Relaxed surfaces of CoTi2O5 (Cmcm)

Miller indices refer to the conventional cell with roughly a = 3.7 Å, b = 9.7 Å, c = 10.1 Å. A slab's termination, or an adsorbate's site, needn't be the most stable one. Unless it was free, the lattice is the bulk crystal's, which may come from another functional.

A (100) slab with H added as an adsorbate (Co16HO80Ti32, net moment 1 μB), relaxed in r2SCAN+U with the first 32 atoms held:
129
Lattice="10.1138 0 0 0 19.5079 0 0 0 20.2872" pbc="T T F"
O 5.991 0.377 5.718
O 4.091 9.381 5.707
O 9.149 10.126 5.707
O 0.933 19.13 5.717
O 9.596 2.915 6.029
O 0.471 6.831 6.017
O 5.527 12.677 6.017
O 4.54 16.593 6.028
O 2.495 1.969 6.077
O 5.612 2.833 6.067
O 4.466 6.927 6.076
O 7.577 7.787 6.078
O 2.52 11.721 6.079
O 9.523 12.58 6.077
O 0.555 16.675 6.067
O 7.552 17.538 6.076
O 8.886 0.477 6.214
Co 7.382 1.699 6.187
Co 2.703 8.059 6.189
Ti 9.463 8.351 6.239
O 1.191 9.269 6.232
O 6.247 10.239 6.232
Ti 4.406 11.157 6.239
Co 7.76 11.448 6.188
Co 2.325 17.808 6.185
O 3.829 19.03 6.213
Ti 4.28 1.313 6.27
Ti 0.61 1.397 6.252
Ti 5.795 8.447 6.285
Ti 0.739 11.061 6.286
Ti 5.668 18.11 6.251
Ti 9.337 18.194 6.269
Ti 0.673 6.178 7.744
Ti 5.718 13.33 7.747
Ti 4.345 15.926 7.75
Ti 5.7 3.583 7.753
Ti 9.411 3.574 7.753
O 1.115 4.405 7.788
O 3.924 4.413 7.793
O 8.976 5.345 7.804
O 6.168 5.362 7.763
Ti 4.393 6.211 7.774
Ti 9.427 13.325 7.765
O 1.097 14.153 7.78
O 3.899 14.165 7.78
O 6.159 15.108 7.794
O 8.968 15.113 7.764
Ti 0.636 15.94 7.762
O 7.575 2.773 7.923
Co 2.514 3.01 7.939
Co 7.581 6.757 7.945
O 2.513 6.989 7.937
O 7.553 12.535 7.913
Co 2.511 12.753 7.944
Co 7.561 16.507 7.938
O 2.508 16.739 7.925
O 0.597 1.727 8.03
O 4.443 1.741 8.035
O 5.645 7.992 8.026
O 9.469 8.03 8.024
O 0.571 11.479 8.046
O 4.396 11.491 8.021
O 5.67 17.796 8.027
O 9.493 17.771 8.035
O 9.478 3.138 9.728
O 5.66 3.178 9.721
O 0.586 6.614 9.714
O 9.466 12.899 9.72
O 5.646 12.951 9.719
O 0.593 16.352 9.732
O 4.44 16.383 9.71
Co 7.586 1.878 9.805
O 2.517 2.084 9.812
O 4.424 6.622 9.782
Co 2.499 7.899 9.818
Co 7.539 11.639 9.801
O 2.476 11.882 9.831
O 7.576 17.399 9.835
Co 2.516 17.624 9.807
O 7.595 7.567 9.868
O 6.119 10.28 9.903
O 1.12 19.025 9.933
O 6.17 0.484 9.964
O 8.979 0.47 9.974
Ti 0.682 1.278 9.978
Ti 4.392 1.303 9.982
Ti 9.402 8.428 9.992
Ti 5.714 8.472 9.973
O 1.078 9.271 10.003
O 8.941 10.214 9.985
Ti 0.621 11.054 10.001
Ti 4.322 11.055 10.006
Ti 5.702 18.197 9.988
Ti 9.402 18.195 10.005
O 3.921 19.034 9.991
O 3.829 9.335 10.094
Ti 9.503 3.452 11.504
Ti 5.804 3.567 11.478
O 1.196 4.388 11.478
Ti 0.723 6.181 11.474
Ti 4.317 6.206 11.539
Ti 5.648 13.238 11.495
Ti 9.315 13.321 11.482
O 3.806 14.166 11.503
O 8.875 15.12 11.547
Ti 4.272 15.944 11.474
Ti 0.608 16.03 11.512
Co 2.652 3.107 11.57
O 6.194 5.403 11.606
Co 7.807 6.495 11.554
Co 2.302 12.941 11.56
Co 7.359 16.321 11.572
O 0.534 1.954 11.726
O 4.494 2.049 11.679
O 7.579 2.926 11.668
O 2.5 6.843 11.722
O 9.529 7.673 11.702
O 4.531 11.732 11.748
O 0.523 11.803 11.692
O 7.536 12.668 11.677
O 2.491 16.608 11.677
O 5.615 17.471 11.68
O 9.612 17.56 11.731
O 4.021 4.464 12.009
O 5.371 7.833 12.03
O 0.918 14.259 12.048
O 9.175 5.21 12.091
O 5.962 15.013 12.064
H 4.902 8.56 12.458

A (100) slab with H added as an adsorbate (Co16HO80Ti32, net moment 1 μB), relaxed in r2SCAN+U with the first 32 atoms held:
129
Lattice="10.1138 0 0 0 19.5079 0 0 0 20.2872" pbc="T T F"
O 5.991 0.377 5.718
O 4.091 9.381 5.707
O 9.149 10.126 5.707
O 0.933 19.13 5.717
O 9.596 2.915 6.029
O 0.471 6.831 6.017
O 5.527 12.677 6.017
O 4.54 16.593 6.028
O 2.495 1.969 6.077
O 5.612 2.833 6.067
O 4.466 6.927 6.076
O 7.577 7.787 6.078
O 2.52 11.721 6.079
O 9.523 12.58 6.077
O 0.555 16.675 6.067
O 7.552 17.538 6.076
O 8.886 0.477 6.214
Co 7.382 1.699 6.187
Co 2.703 8.059 6.189
Ti 9.463 8.351 6.239
O 1.191 9.269 6.232
O 6.247 10.239 6.232
Ti 4.406 11.157 6.239
Co 7.76 11.448 6.188
Co 2.325 17.808 6.185
O 3.829 19.03 6.213
Ti 4.28 1.313 6.27
Ti 0.61 1.397 6.252
Ti 5.795 8.447 6.285
Ti 0.739 11.061 6.286
Ti 5.668 18.11 6.251
Ti 9.337 18.194 6.269
Ti 5.725 13.322 7.744
O 8.97 15.123 7.744
Ti 4.347 15.919 7.748
Ti 5.71 3.576 7.754
Ti 9.42 3.573 7.76
O 1.104 4.411 7.797
O 3.91 4.4 7.769
O 8.959 5.339 7.816
O 6.152 5.369 7.77
Ti 0.651 6.194 7.755
Ti 4.358 6.181 7.771
Ti 9.438 13.343 7.761
O 1.105 14.165 7.773
O 3.904 14.154 7.785
O 6.162 15.101 7.803
Ti 0.639 15.951 7.764
O 7.569 2.773 7.926
Co 2.501 3.006 7.937
O 2.504 6.992 7.941
O 7.553 12.541 7.907
Co 2.511 12.752 7.943
Co 7.56 16.508 7.939
O 2.512 16.738 7.926
O 0.6 1.728 8.026
O 4.454 1.74 8.034
Co 7.574 6.751 7.959
O 9.438 7.997 8.011
O 4.421 11.47 8.018
O 5.666 17.788 8.029
O 9.493 17.769 8.033
O 5.614 8.033 8.051
O 0.617 11.503 8.051
O 9.487 3.126 9.731
O 5.653 3.188 9.722
O 0.587 6.594 9.737
O 5.638 12.884 9.72
O 9.455 12.976 9.709
O 0.588 16.35 9.737
O 4.439 16.357 9.709
Co 7.584 1.872 9.806
O 2.523 2.077 9.803
O 4.431 6.591 9.759
Co 2.504 7.895 9.833
Co 7.575 11.651 9.787
O 2.557 11.885 9.846
O 7.575 17.396 9.836
Co 2.519 17.615 9.812
O 7.449 7.578 9.932
Ti 5.758 8.485 9.91
O 6.196 10.209 9.877
O 8.984 10.279 9.916
O 1.121 19.013 9.92
O 6.17 0.475 9.961
O 8.979 0.466 9.964
Ti 0.686 1.269 9.977
Ti 4.389 1.3 9.986
Ti 9.424 8.413 10.022
O 3.926 9.286 10.024
Ti 0.615 11.021 9.993
Ti 4.322 11.078 10
Ti 5.699 18.192 9.989
Ti 9.403 18.195 10.003
O 3.922 19.027 9.994
O 1.158 9.312 10.071
Ti 9.494 3.43 11.515
Ti 5.793 3.558 11.483
Ti 0.693 6.179 11.502
Ti 4.306 6.193 11.513
Ti 5.679 13.212 11.5
Ti 9.334 13.336 11.476
O 3.828 14.118 11.541
Ti 4.279 15.916 11.47
Ti 0.606 16.045 11.522
Co 2.611 3.079 11.581
O 1.162 4.36 11.59
Co 7.784 6.497 11.624
Co 2.277 12.961 11.55
O 8.883 15.139 11.587
Co 7.363 16.324 11.576
O 0.553 1.917 11.718
O 4.503 2.035 11.684
O 7.561 2.897 11.663
O 6.17 5.402 11.706
O 2.516 6.841 11.715
O 4.62 11.649 11.739
O 0.542 11.842 11.679
O 7.549 12.662 11.669
O 2.506 16.591 11.674
O 5.606 17.449 11.679
O 9.618 17.579 11.734
O 9.515 7.581 11.787
O 3.984 4.452 11.921
O 5.406 7.908 11.887
O 5.982 14.992 12.038
O 9.123 5.163 12.069
O 0.923 14.28 12.064
H 5.006 8.656 12.348

A (100) slab with H added as an adsorbate (Co16HO80Ti32, net moment 1 μB), relaxed in r2SCAN+U with the first 32 atoms held:
129
Lattice="10.1138 0 0 0 19.5079 0 0 0 20.2872" pbc="T T F"
O 5.991 0.377 5.718
O 4.091 9.381 5.707
O 9.149 10.126 5.707
O 0.933 19.13 5.717
O 9.596 2.915 6.029
O 0.471 6.831 6.017
O 5.527 12.677 6.017
O 4.54 16.593 6.028
O 2.495 1.969 6.077
O 5.612 2.833 6.067
O 4.466 6.927 6.076
O 7.577 7.787 6.078
O 2.52 11.721 6.079
O 9.523 12.58 6.077
O 0.555 16.675 6.067
O 7.552 17.538 6.076
O 8.886 0.477 6.214
Co 7.382 1.699 6.187
Co 2.703 8.059 6.189
Ti 9.463 8.351 6.239
O 1.191 9.269 6.232
O 6.247 10.239 6.232
Ti 4.406 11.157 6.239
Co 7.76 11.448 6.188
Co 2.325 17.808 6.185
O 3.829 19.03 6.213
Ti 4.28 1.313 6.27
Ti 0.61 1.397 6.252
Ti 5.795 8.447 6.285
Ti 0.739 11.061 6.286
Ti 5.668 18.11 6.251
Ti 9.337 18.194 6.269
Ti 0.675 6.165 7.747
Ti 5.722 13.329 7.743
Ti 4.345 15.926 7.748
Ti 5.703 3.553 7.781
Ti 9.409 3.564 7.761
O 1.119 4.406 7.771
O 3.909 4.404 7.787
O 8.974 5.347 7.825
O 6.159 5.357 7.796
Ti 4.377 6.174 7.787
Ti 9.435 13.339 7.761
O 1.1 14.156 7.782
O 3.906 14.154 7.784
O 6.166 15.099 7.797
O 8.969 15.116 7.759
Ti 0.64 15.953 7.764
O 7.57 2.778 7.922
Co 2.506 2.994 7.936
O 2.515 6.987 7.938
O 7.556 12.528 7.918
Co 2.513 12.756 7.94
Co 7.561 16.513 7.946
O 2.512 16.734 7.921
O 0.597 1.718 8.023
O 4.438 1.736 8.026
Co 7.575 6.741 7.956
O 5.651 8.037 8.048
O 9.409 8.043 8.025
O 0.603 11.487 8.05
O 4.41 11.481 8.018
O 5.662 17.777 8.03
O 9.5 17.77 8.037
O 5.633 3.122 9.725
O 9.511 3.122 9.702
O 0.569 6.658 9.691
O 5.636 12.891 9.721
O 9.475 12.903 9.714
O 0.609 16.349 9.73
O 4.427 16.335 9.709
Co 7.569 1.897 9.834
O 2.507 2.075 9.799
O 4.476 6.631 9.758
Co 2.529 7.877 9.827
Co 7.569 11.643 9.794
O 7.578 17.405 9.83
Co 2.509 17.635 9.809
O 7.508 7.62 9.916
Ti 5.751 8.485 9.916
O 6.188 10.217 9.877
O 2.525 11.873 9.85
O 1.109 19.035 9.94
O 6.175 0.469 9.993
O 8.968 0.48 9.983
Ti 0.68 1.31 9.989
Ti 4.394 1.322 10.001
Ti 9.458 8.428 9.994
O 1.105 9.278 10.001
O 3.92 9.297 9.982
O 8.973 10.23 9.981
Ti 0.616 11.058 9.995
Ti 4.324 11.081 9.992
Ti 5.687 18.209 9.987
Ti 9.404 18.223 10.004
O 3.928 19.017 9.971
O 1.233 4.416 11.35
Ti 9.462 3.471 11.497
Ti 5.718 3.641 11.519
Ti 0.784 6.167 11.453
Ti 4.406 6.165 11.541
Ti 5.667 13.219 11.501
Ti 9.321 13.339 11.477
O 8.871 15.12 11.498
Ti 4.281 15.927 11.469
Ti 0.609 16.046 11.508
O 7.638 2.989 11.615
Co 2.631 3.092 11.582
Co 7.833 6.529 11.647
Co 2.279 12.965 11.567
O 3.829 14.114 11.574
Co 7.362 16.331 11.55
O 0.535 1.986 11.731
O 4.426 2.014 11.684
O 2.51 6.87 11.69
O 9.52 7.7 11.677
O 4.606 11.648 11.729
O 0.546 11.815 11.679
O 7.55 12.653 11.675
O 2.5 16.586 11.67
O 5.597 17.441 11.679
O 9.614 17.557 11.734
O 6.221 5.49 11.84
O 5.436 7.984 11.858
O 5.992 14.991 12.024
O 3.988 4.461 12.096
O 9.232 5.231 12.128
O 0.9 14.269 12.079
H 5.025 8.722 12.326

A (100) slab with H added as an adsorbate (Co16HO80Ti32, net moment 1 μB), relaxed in r2SCAN+U with the first 32 atoms held:
129
Lattice="10.1138 0 0 0 19.5079 0 0 0 20.2872" pbc="T T F"
O 5.991 0.377 5.718
O 4.091 9.381 5.707
O 9.149 10.126 5.707
O 0.933 19.13 5.717
O 9.596 2.915 6.029
O 0.471 6.831 6.017
O 5.527 12.677 6.017
O 4.54 16.593 6.028
O 2.495 1.969 6.077
O 5.612 2.833 6.067
O 4.466 6.927 6.076
O 7.577 7.787 6.078
O 2.52 11.721 6.079
O 9.523 12.58 6.077
O 0.555 16.675 6.067
O 7.552 17.538 6.076
O 8.886 0.477 6.214
Co 7.382 1.699 6.187
Co 2.703 8.059 6.189
Ti 9.463 8.351 6.239
O 1.191 9.269 6.232
O 6.247 10.239 6.232
Ti 4.406 11.157 6.239
Co 7.76 11.448 6.188
Co 2.325 17.808 6.185
O 3.829 19.03 6.213
Ti 4.28 1.313 6.27
Ti 0.61 1.397 6.252
Ti 5.795 8.447 6.285
Ti 0.739 11.061 6.286
Ti 5.668 18.11 6.251
Ti 9.337 18.194 6.269
Ti 0.684 6.158 7.733
Ti 5.728 13.33 7.743
O 7.574 2.846 7.845
Ti 5.727 3.567 7.777
Ti 9.369 3.576 7.77
O 1.114 4.393 7.772
O 3.915 4.405 7.776
O 6.158 5.369 7.783
O 8.969 5.356 7.817
Ti 4.38 6.178 7.768
Ti 9.438 13.321 7.767
O 1.104 14.151 7.763
O 3.909 14.159 7.798
O 6.167 15.104 7.789
O 8.972 15.109 7.776
Ti 0.642 15.937 7.759
Ti 4.354 15.93 7.752
Co 7.572 6.757 7.944
O 2.502 6.988 7.919
O 7.563 12.527 7.923
Co 2.511 12.754 7.94
Co 7.558 16.508 7.938
O 2.516 16.731 7.917
O 0.591 1.694 8.041
O 4.403 1.747 8.048
Co 2.511 3.01 7.958
O 5.638 8.036 8.049
O 9.486 8.026 8.021
O 0.583 11.491 8.049
O 4.413 11.485 8.019
O 5.667 17.792 8.033
O 9.493 17.774 8.031
O 5.66 3.161 9.729
O 0.604 6.572 9.707
O 4.401 6.61 9.73
O 5.638 12.897 9.708
O 9.476 12.916 9.735
O 0.595 16.358 9.718
O 4.419 16.357 9.722
O 9.509 3.163 9.752
O 7.566 7.691 9.812
Co 2.524 7.868 9.808
Co 7.582 11.635 9.811
O 2.503 11.869 9.834
O 7.576 17.402 9.832
Co 2.548 17.617 9.796
Ti 0.679 1.25 9.902
O 2.443 2.133 9.901
O 8.982 10.226 9.945
O 1.146 19.027 9.906
O 3.924 19.048 9.941
O 6.175 0.486 10.043
O 9.004 0.456 10.035
Ti 4.43 1.314 9.993
Co 7.615 1.973 9.989
Ti 9.446 8.448 9.971
Ti 5.724 8.474 9.998
O 1.121 9.273 9.991
O 3.92 9.292 9.955
O 6.169 10.25 9.996
Ti 0.67 11.054 10.016
Ti 4.371 11.074 9.98
Ti 5.718 18.23 10.01
Ti 9.4 18.192 9.985
Ti 9.35 3.522 11.522
Ti 5.82 3.561 11.512
O 6.244 5.361 11.454
Ti 0.728 6.17 11.462
Ti 4.429 6.274 11.508
Ti 9.466 13.243 11.512
Ti 5.798 13.318 11.469
O 6.254 15.11 11.521
Ti 0.749 15.954 11.479
Ti 4.422 16.031 11.501
Co 2.741 3.251 11.574
Co 7.69 6.652 11.553
Co 2.702 12.942 11.571
O 1.192 14.156 11.564
Co 7.751 16.339 11.572
O 4.45 2.072 11.683
O 1.124 4.33 11.694
O 2.516 6.806 11.66
O 9.554 7.706 11.67
O 5.573 7.788 11.73
O 0.472 11.717 11.734
O 4.464 11.807 11.679
O 7.584 12.667 11.677
O 2.534 16.612 11.672
O 5.548 17.545 11.735
O 9.556 17.489 11.699
O 0.378 1.82 11.872
O 7.568 2.942 11.947
O 9.057 5.289 11.896
O 4.096 14.26 12.043
O 9.144 15.025 12.029
O 4.123 4.526 12.119
H 10.079 1.086 12.342

A (100) slab with H added as an adsorbate (Co16HO80Ti32, net moment 1 μB), relaxed in r2SCAN+U with the first 32 atoms held:
129
Lattice="10.1138 0 0 0 19.5079 0 0 0 20.2872" pbc="T T F"
O 5.991 0.377 5.718
O 4.091 9.381 5.707
O 9.149 10.126 5.707
O 0.933 19.13 5.717
O 9.596 2.915 6.029
O 0.471 6.831 6.017
O 5.527 12.677 6.017
O 4.54 16.593 6.028
O 2.495 1.969 6.077
O 5.612 2.833 6.067
O 4.466 6.927 6.076
O 7.577 7.787 6.078
O 2.52 11.721 6.079
O 9.523 12.58 6.077
O 0.555 16.675 6.067
O 7.552 17.538 6.076
O 8.886 0.477 6.214
Co 7.382 1.699 6.187
Co 2.703 8.059 6.189
Ti 9.463 8.351 6.239
O 1.191 9.269 6.232
O 6.247 10.239 6.232
Ti 4.406 11.157 6.239
Co 7.76 11.448 6.188
Co 2.325 17.808 6.185
O 3.829 19.03 6.213
Ti 4.28 1.313 6.27
Ti 0.61 1.397 6.252
Ti 5.795 8.447 6.285
Ti 0.739 11.061 6.286
Ti 5.668 18.11 6.251
Ti 9.337 18.194 6.269
Ti 0.673 6.167 7.744
Ti 5.722 13.322 7.745
Ti 4.348 15.92 7.746
Ti 5.692 3.575 7.769
Ti 9.404 3.564 7.758
O 1.109 4.397 7.796
O 3.913 4.419 7.837
O 8.966 5.336 7.789
O 6.156 5.364 7.785
Ti 4.377 6.21 7.824
Ti 9.435 13.329 7.765
O 1.102 14.149 7.783
O 3.906 14.151 7.789
O 6.165 15.094 7.792
O 8.971 15.109 7.759
Ti 0.641 15.942 7.761
O 7.561 2.771 7.927
Co 7.582 6.739 7.935
O 2.498 6.983 7.934
O 7.557 12.524 7.918
Co 2.516 12.746 7.948
Co 7.562 16.502 7.937
O 2.512 16.729 7.92
O 0.595 1.722 8.028
O 4.428 1.744 8.028
Co 2.507 3.001 7.951
O 5.657 8.05 8.036
O 9.443 8.033 8.018
O 4.408 11.474 8.022
O 5.662 17.77 8.026
O 9.497 17.763 8.035
O 0.598 11.479 8.051
O 5.632 3.136 9.733
O 9.468 3.124 9.727
O 0.536 6.608 9.692
O 5.648 12.895 9.722
O 9.474 12.892 9.715
O 0.602 16.341 9.729
O 4.437 16.337 9.71
Co 7.566 1.868 9.814
O 2.504 2.078 9.827
O 4.464 6.757 9.753
O 7.534 7.618 9.844
Co 2.534 7.867 9.842
Co 7.562 11.621 9.791
O 2.524 11.856 9.85
O 7.573 17.387 9.828
Co 2.504 17.612 9.81
Ti 5.73 8.446 9.914
O 6.168 10.207 9.869
O 1.108 19.019 9.946
O 6.165 0.455 9.954
O 8.964 0.458 9.957
Ti 0.673 1.285 9.995
Ti 4.378 1.283 9.985
Ti 9.437 8.412 9.99
O 1.099 9.254 9.997
O 8.97 10.216 9.985
Ti 0.626 11.035 9.996
Ti 4.343 11.067 10.01
Ti 5.693 18.184 9.983
Ti 9.4 18.2 9.999
O 3.918 18.998 9.967
O 3.916 9.297 10.069
Ti 9.457 3.439 11.51
Ti 5.776 3.54 11.508
O 1.191 4.356 11.488
Ti 0.726 6.141 11.452
Ti 5.677 13.22 11.5
Ti 9.326 13.318 11.477
O 3.83 14.118 11.549
O 8.874 15.105 11.517
Ti 4.28 15.921 11.472
Ti 0.604 16.029 11.51
Co 2.678 3.094 11.605
O 6.237 5.331 11.596
Ti 4.362 6.141 11.612
Co 7.761 6.534 11.591
Co 2.289 12.948 11.559
Co 7.369 16.323 11.564
O 0.491 1.929 11.728
O 4.472 1.956 11.677
O 7.576 2.874 11.682
O 2.452 6.81 11.669
O 9.494 7.677 11.676
O 4.611 11.666 11.743
O 0.548 11.798 11.68
O 7.553 12.641 11.676
O 2.496 16.578 11.671
O 5.602 17.441 11.679
O 9.601 17.542 11.731
O 5.679 7.872 11.849
O 5.989 14.992 12.039
O 9.142 5.205 12.064
O 0.91 14.254 12.066
O 4.08 4.357 12.182
H 5.483 8.584 12.468

A (100) slab with H added as an adsorbate (Co16HO80Ti32, net moment 1 μB), relaxed in r2SCAN+U with the first 32 atoms held:
129
Lattice="10.1138 0 0 0 19.5079 0 0 0 20.2872" pbc="T T F"
O 5.991 0.377 5.718
O 4.091 9.381 5.707
O 9.149 10.126 5.707
O 0.933 19.13 5.717
O 9.596 2.915 6.029
O 0.471 6.831 6.017
O 5.527 12.677 6.017
O 4.54 16.593 6.028
O 2.495 1.969 6.077
O 5.612 2.833 6.067
O 4.466 6.927 6.076
O 7.577 7.787 6.078
O 2.52 11.721 6.079
O 9.523 12.58 6.077
O 0.555 16.675 6.067
O 7.552 17.538 6.076
O 8.886 0.477 6.214
Co 7.382 1.699 6.187
Co 2.703 8.059 6.189
Ti 9.463 8.351 6.239
O 1.191 9.269 6.232
O 6.247 10.239 6.232
Ti 4.406 11.157 6.239
Co 7.76 11.448 6.188
Co 2.325 17.808 6.185
O 3.829 19.03 6.213
Ti 4.28 1.313 6.27
Ti 0.61 1.397 6.252
Ti 5.795 8.447 6.285
Ti 0.739 11.061 6.286
Ti 5.668 18.11 6.251
Ti 9.337 18.194 6.269
Ti 5.727 13.337 7.74
Ti 5.703 3.58 7.759
Ti 9.409 3.554 7.808
O 1.106 4.394 7.805
O 3.916 4.412 7.763
O 6.161 5.365 7.772
Ti 0.664 6.173 7.753
Ti 4.378 6.197 7.773
Ti 9.437 13.326 7.765
O 1.104 14.158 7.759
O 3.907 14.167 7.797
O 6.166 15.111 7.789
O 8.972 15.115 7.774
Ti 0.642 15.941 7.76
Ti 4.352 15.936 7.753
O 7.567 2.768 7.938
Co 2.518 3.014 7.932
O 8.962 5.325 7.857
O 2.494 6.98 7.922
O 7.56 12.534 7.917
Co 2.511 12.76 7.938
Co 7.56 16.515 7.942
O 2.516 16.74 7.924
O 0.637 1.666 8.022
O 4.412 1.742 8.032
Co 7.572 6.754 7.953
O 5.635 8.026 8.046
O 9.468 8.01 8.013
O 0.585 11.503 8.045
O 4.415 11.493 8.018
O 5.665 17.797 8.033
O 9.485 17.779 8.035
O 9.541 2.985 9.738
O 5.607 3.163 9.702
O 0.57 6.626 9.722
O 4.401 6.62 9.738
O 5.64 12.912 9.706
O 9.472 12.933 9.732
O 0.591 16.361 9.72
O 4.431 16.377 9.723
Co 7.608 1.888 9.842
O 2.48 2.133 9.842
O 7.552 7.673 9.83
Co 2.51 7.886 9.811
Co 7.571 11.647 9.807
O 2.501 11.878 9.829
O 7.57 17.411 9.836
Co 2.534 17.644 9.797
Ti 0.677 1.312 9.908
O 3.911 9.301 9.931
O 8.975 10.251 9.911
O 1.116 19.04 9.914
O 6.171 0.506 9.996
Ti 4.384 1.337 9.989
Ti 5.723 8.472 10.012
Ti 9.43 8.467 9.97
O 1.113 9.293 9.978
O 6.163 10.255 9.997
Ti 0.662 11.065 10.008
Ti 4.368 11.073 9.974
Ti 5.716 18.23 10.006
Ti 9.423 18.193 9.999
O 3.924 19.058 9.957
O 8.987 0.456 10.076
Ti 5.789 3.613 11.463
O 6.243 5.404 11.521
Ti 0.716 6.221 11.496
Ti 4.389 6.312 11.523
Ti 9.455 13.246 11.51
Ti 5.787 13.323 11.468
Ti 0.749 15.948 11.48
Ti 4.416 16.039 11.5
Co 2.703 3.216 11.589
Ti 9.431 3.618 11.598
O 1.185 4.43 11.574
Co 7.738 6.657 11.607
Co 2.693 12.937 11.57
O 1.189 14.158 11.57
O 6.243 15.121 11.55
Co 7.746 16.344 11.573
O 4.444 2.079 11.678
O 7.522 2.949 11.662
O 2.513 6.885 11.686
O 5.529 7.831 11.737
O 9.519 7.797 11.668
O 0.464 11.723 11.731
O 4.462 11.814 11.676
O 7.576 12.674 11.673
O 2.533 16.622 11.672
O 9.552 17.484 11.701
O 5.548 17.565 11.726
O 0.642 1.894 11.845
O 4.08 14.268 12.02
O 9.138 15.028 12.026
O 4.079 4.547 12.068
O 9.144 5.394 12.181
H 0.436 1.191 12.469
